Relaxed crystal structures

Li2CoTiO4 (P2/m), relaxed in r2SCAN+U:
{"group": "P2/m", "cell": {"a": 5.153, "b": 2.951, "c": 5.107, "beta": 109.95}, "sites": [["Co", "1a", 0, 0, 0], ["Ti", "1e", 0.5, 0.5, 0], ["Li", "1f", 0, 0.5, 0.5], ["Li", "1g", 0.5, 0, 0.5], ["O", "2m", 0.2765, 0, 0.7671], ["O", "2n", 0.7375, 0.5, 0.7738]]}

Li5Co2MnO8 (C2/m), relaxed in r2SCAN+U:
{"group": "C2/m", "cell": {"a": 9.742, "b": 11.288, "c": 4.944, "beta": 108.49}, "sites": [["Li", "4g", 0, 0.1221, 0], ["Co", "4g", 0, 0.3739, 0], ["Co", "4i", 0.2448, 0, 0.0009], ["Mn", "4e", 0.25, 0.25, 0], ["Li", "2c", 0, 0, 0.5], ["Li", "2d", 0, 0.5, 0.5], ["Li", "4h", 0, 0.241, 0.5], ["Li", "8j", 0.2458, 0.1261, 0.4965], ["O", "8j", 0.1385, 0.1228, 0.7767], ["O", "8j", 0.1311, 0.3741, 0.7815], ["O", "4i", 0.3821, 0, 0.7893], ["O", "8j", 0.3742, 0.2433, 0.7735], ["O", "4i", 0.8591, 0, 0.7632]]}

Li2CoO3 (Cmc21), relaxed in r2SCAN+U:
{"group": "Cmc2_1", "cell": {"a": 9.409, "b": 5.471, "c": 4.962}, "sites": [["Li", "8b", 0.1698, 0.3356, 0], ["Co", "4a", 0, 0.1746, 0.5001], ["O", "8b", 0.1546, 0.3237, 0.3961], ["O", "4a", 0, 0.1388, 0.8661]]}

Li2CoO3 (C2/m), relaxed in r2SCAN+U:
{"group": "C2/m", "cell": {"a": 4.99, "b": 8.624, "c": 5.052, "beta": 109.53}, "sites": [["Co", "4g", 0, 0.1673, 0], ["Li", "2b", 0, 0.5, 0], ["Li", "2c", 0, 0, 0.5], ["Li", "4h", 0, 0.6614, 0.5], ["O", "4i", 0.2255, 0, 0.2344], ["O", "8j", 0.2538, 0.3238, 0.2308]]}

Li13Co6RuO20 (P2), relaxed in r2SCAN+U:
{"group": "P2", "cell": {"a": 4.879, "b": 14.142, "c": 4.95, "beta": 109.28}, "sites": [["Li", "1a", 0, 0, 0], ["Li", "1a", 0, 0.1908, 0], ["Li", "1a", 0, 0.4007, 0], ["Li", "1a", 0, 0.5987, 0], ["Li", "1a", 0, 0.7986, 0], ["Li", "1b", 0, 0.0963, 0.5], ["Li", "1b", 0, 0.4937, 0.5], ["Li", "1b", 0, 0.7036, 0.5], ["Li", "1c", 0.5, 0.093, 0], ["Li", "1c", 0.5, 0.2969, 0], ["Li", "1c", 0.5, 0.493, 0], ["Li", "1c", 0.5, 0.7061, 0], ["Li", "1c", 0.5, 0.8997, 0], ["Co", "1b", 0, 0.2971, 0.5], ["Co", "1b", 0, 0.8998, 0.5], ["Co", "1d", 0.5, 0.1947, 0.5], ["Co", "1d", 0.5, 0.3949, 0.5], ["Co", "1d", 0.5, 0.8011, 0.5], ["Co", "1d", 0.5, 0.9994, 0.5], ["Ru", "1d", 0.5, 0.5985, 0.5], ["O", "2e", 0.2454, 0.3888, 0.7208], ["O", "2e", 0.2446, 0.9926, 0.7216], ["O", "2e", 0.2461, 0.8068, 0.7219], ["O", "2e", 0.2518, 0.2045, 0.7167], ["O", "2e", 0.2573, 0.2958, 0.2813], ["O", "2e", 0.2588, 0.8994, 0.2831], ["O", "2e", 0.2647, 0.5978, 0.7326], ["O", "2e", 0.27, 0.6993, 0.2668], ["O", "2e", 0.2712, 0.4957, 0.2675], ["O", "2e", 0.2823, 0.1003, 0.2718]]}

Li5Co2MnO8 (P-1), relaxed in r2SCAN+U:
{"group": "P-1", "cell": {"a": 10.145, "b": 5.651, "c": 4.978, "alpha": 89.6, "beta": 108.42, "gamma": 74.1}, "sites": [["Li", "2i", 0.1205, 0.0575, 0.0004], ["Mn", "2i", 0.1211, 0.5734, 0.9927], ["Co", "2i", 0.3724, 0.1852, -0.003], ["Co", "2i", 0.3737, 0.6888, -0.004], ["Li", "2i", 0.1192, 0.3036, 0.4986], ["Li", "2i", 0.1119, 0.8325, 0.4759], ["Li", "2i", 0.3709, 0.442, 0.4898], ["Li", "2i", 0.3645, 0.9382, 0.4799], ["O", "2i", 0.2694, 0.9999, 0.7749], ["O", "2i", 0.2571, 0.4925, 0.7783], ["O", "2i", 0.5067, 0.1243, 0.7866], ["O", "2i", 0.508, 0.6242, 0.7878], ["O", "2i", 0.7428, 0.7433, 0.7825], ["O", "2i", 0.7506, 0.2633, 0.7769], ["O", "2i", 0.0109, 0.8515, 0.7574], ["O", "2i", -0.0038, 0.3899, 0.7767]]}

Li8Co3RuO12 (P3m1), relaxed in r2SCAN+U:
{"group": "P3m1", "cell": {"a": 5.683, "c": 7.046}, "sites": [["O", "1a", 0, 0, 0], ["O", "3d", 0.5068, 0.4932, 0.0165], ["Li", "3d", 0.159, 0.841, 0.1661], ["Ru", "1c", "2/3", "1/3", 0.1498], ["O", "1b", "1/3", "2/3", 0.3634], ["O", "3d", 0.8191, 0.1809, 0.3463], ["Li", "1a", 0, 0, 0.5016], ["Co", "3d", 0.4977, 0.5023, 0.5082], ["O", "1c", "2/3", "1/3", 0.649], ["O", "3d", 0.1749, 0.8251, 0.6467], ["Li", "1b", "1/3", "2/3", 0.8349], ["Li", "3d", 0.846, 0.154, 0.826]]}

Li13Co6RuO20 (P1), relaxed in r2SCAN+U:
{"group": "P1", "cell": {"a": 7.476, "b": 9.79, "c": 4.962, "alpha": 108.91, "beta": 83.88, "gamma": 109.06}, "sites": [["Ru", "1a", 0.2, 0.3, 0], ["Co", "1a", 0.7914, 0.2039, 0.0006], ["Co", "1a", 0.6065, 0.4058, -0.0015], ["Co", "1a", 0.4043, 0.6083, -0.0009], ["Co", "1a", 0.8066, 0.7038, 0.0026], ["Co", "1a", 0.2033, 0.8071, -0.0009], ["Co", "1a", 0.6081, 0.9076, 0.002], ["Li", "1a", 0.0082, -0.0013, -0.0017], ["Li", "1a", 0.396, 0.0974, -0.0048], ["Li", "1a", 0.0007, 0.5063, -0.0016], ["Li", "1a", 0.8124, 0.9566, 0.4986], ["Li", "1a", 0.2038, 0.0468, 0.4902], ["Li", "1a", 0.5958, 0.1569, 0.5031], ["Li", "1a", -0.0041, 0.2587, 0.5051], ["Li", "1a", 0.4034, 0.3543, 0.5018], ["Li", "1a", 0.8057, 0.4542, 0.5017], ["Li", "1a", 0.1964, 0.558, 0.5053], ["Li", "1a", 0.6046, 0.6545, 0.5024], ["Li", "1a", 0.0133, 0.7578, 0.4975], ["Li", "1a", 0.3928, 0.8556, 0.5028], ["O", "1a", 0.2027, 0.1892, 0.2445], ["O", "1a", 0.6187, 0.2835, 0.2198], ["O", "1a", 0.9933, 0.3669, 0.2294], ["O", "1a", 0.4041, 0.4803, 0.2242], ["O", "1a", 0.7895, 0.5813, 0.2203], ["O", "1a", 0.2143, 0.6825, 0.2168], ["O", "1a", 0.6087, 0.7748, 0.2156], ["O", "1a", 0.0037, 0.8655, 0.2285], ["O", "1a", 0.4025, 0.9624, 0.2179], ["O", "1a", 0.779, 0.0727, 0.2243], ["O", "1a", 0.7842, 0.8264, 0.7846], ["O", "1a", 0.2031, 0.9184, 0.7683], ["O", "1a", 0.6219, 0.0343, 0.7782], ["O", "1a", 0.996, 0.1412, 0.7707], ["O", "1a", 0.4022, 0.2384, 0.767], ["O", "1a", 0.7883, 0.3253, 0.7731], ["O", "1a", 0.2153, 0.4383, 0.7706], ["O", "1a", 0.6065, 0.5365, 0.7814], ["O", "1a", -0.0012, 0.6476, 0.78], ["O", "1a", 0.4072, 0.7387, 0.7842]]}

Li13Co6RuO20 (P1), relaxed in r2SCAN+U:
{"group": "P1", "cell": {"a": 5.653, "b": 5.711, "c": 11.637, "alpha": 83.34, "beta": 89.91, "gamma": 60.4}, "sites": [["Li", "1a", 0, 0, 0], ["Li", "1a", 0.0001, 0.4957, 0.9984], ["Li", "1a", 0.1091, 0.8059, 0.6069], ["Li", "1a", 0.2007, 0.097, 0.1994], ["Li", "1a", 0.3011, 0.8961, 0.8009], ["Li", "1a", 0.398, 0.1963, 0.4006], ["Li", "1a", 0.4013, 0.6921, 0.405], ["Li", "1a", 0.502, 0.9927, 0.9944], ["Li", "1a", 0.5825, 0.8036, 0.6053], ["Li", "1a", 0.602, 0.2956, 0.6004], ["Li", "1a", 0.698, 0.1031, 0.1958], ["Li", "1a", 0.8043, 0.8947, 0.7981], ["Li", "1a", 0.9087, 0.1914, 0.4027], ["Co", "1a", 0.1049, 0.2875, 0.6015], ["Co", "1a", 0.203, 0.5945, 0.1956], ["Co", "1a", 0.3045, 0.3927, 0.8005], ["Co", "1a", 0.5046, 0.4966, 0.998], ["Co", "1a", 0.6992, 0.596, 0.1965], ["Co", "1a", 0.8039, 0.3948, 0.8008], ["Ru", "1a", 0.8899, 0.7096, 0.4034], ["O", "1a", 0.0398, 0.4192, 0.2894], ["O", "1a", 0.0592, 0.8689, 0.2976], ["O", "1a", 0.1478, 0.219, 0.8895], ["O", "1a", 0.1844, 0.6616, 0.9004], ["O", "1a", 0.2267, 0.4955, 0.5042], ["O", "1a", 0.2381, 0.0232, 0.5114], ["O", "1a", 0.3493, 0.3299, 0.0979], ["O", "1a", 0.3646, 0.7688, 0.101], ["O", "1a", 0.426, 0.1252, 0.7016], ["O", "1a", 0.4607, 0.568, 0.7133], ["O", "1a", 0.529, 0.4247, 0.2857], ["O", "1a", 0.5669, 0.8734, 0.2991], ["O", "1a", 0.6398, 0.2219, 0.8968], ["O", "1a", 0.6493, 0.6671, 0.9025], ["O", "1a", 0.7541, 0.9879, 0.4928], ["O", "1a", 0.7709, 0.4934, 0.5018], ["O", "1a", 0.8189, 0.3257, 0.0958], ["O", "1a", 0.8696, 0.7743, 0.1104], ["O", "1a", 0.9519, 0.1247, 0.6987], ["O", "1a", 0.9703, 0.5656, 0.7065]]}

Li13Co6RuO20 (Cm), relaxed in r2SCAN+U:
{"group": "Cm", "cell": {"a": 9.85, "b": 5.684, "c": 11.727, "beta": 97.5}, "sites": [["Ru", "2a", 0.847, 0, 0.104], ["Co", "2a", 0.0551, 0, 0.3017], ["Co", "4b", -0.0005, 0.2517, 0.4996], ["Co", "2a", 0.6455, 0, 0.8921], ["Co", "4b", 0.9014, 0.2534, 0.8939], ["Li", "4b", 0.1017, 0.2403, 0.1024], ["Li", "2a", 0.3431, 0, 0.1134], ["Li", "2a", 0.5529, 0, 0.2979], ["Li", "4b", 0.2936, 0.2409, 0.3049], ["Li", "2a", 0.2571, 0, 0.5018], ["Li", "2a", 0.7573, 0, 0.5052], ["Li", "2a", 0.95, 0, 0.6882], ["Li", "4b", 0.2103, 0.2434, 0.6903], ["Li", "2a", 0.1542, 0, 0.8933], ["Li", "2a", 0.4483, 0, 0.6913], ["O", "2a", 0.9873, 0, 0.9917], ["O", "2a", 0.4969, 0, 0.9818], ["O", "4b", 0.7542, 0.2321, 0.9914], ["O", "2a", 0.7032, 0, 0.1906], ["O", "2a", 0.1907, 0, 0.2088], ["O", "4b", 0.9489, 0.231, 0.1989], ["O", "2a", 0.9143, 0, 0.4016], ["O", "2a", 0.4169, 0, 0.4113], ["O", "4b", 0.1331, 0.2342, 0.3945], ["O", "2a", 0.5938, 0, 0.5848], ["O", "2a", 0.0906, 0, 0.5833], ["O", "4b", 0.3652, 0.2508, 0.5894], ["O", "2a", 0.3116, 0, 0.8065], ["O", "2a", 0.8028, 0, 0.8085], ["O", "4b", 0.554, 0.2331, 0.8122]]}

Li4Ba7Co4O17 (P-43m), relaxed in r2SCAN+U:
{"group": "P-43m", "cell": {"a": 8.179}, "sites": [["Ba", "1b", 0.5, 0.5, 0.5], ["Ba", "3c", 0, 0.5, 0.5], ["Ba", "3d", 0.5, 0, 0], ["Li", "4e", 0.8692, 0.8692, 0.8692], ["Co", "4e", 0.2085, 0.2085, 0.2085], ["O", "1a", 0, 0, 0], ["O", "4e", 0.3335, 0.3335, 0.3335], ["O", "12i", 0.2703, 0.2703, 0.0054]]}
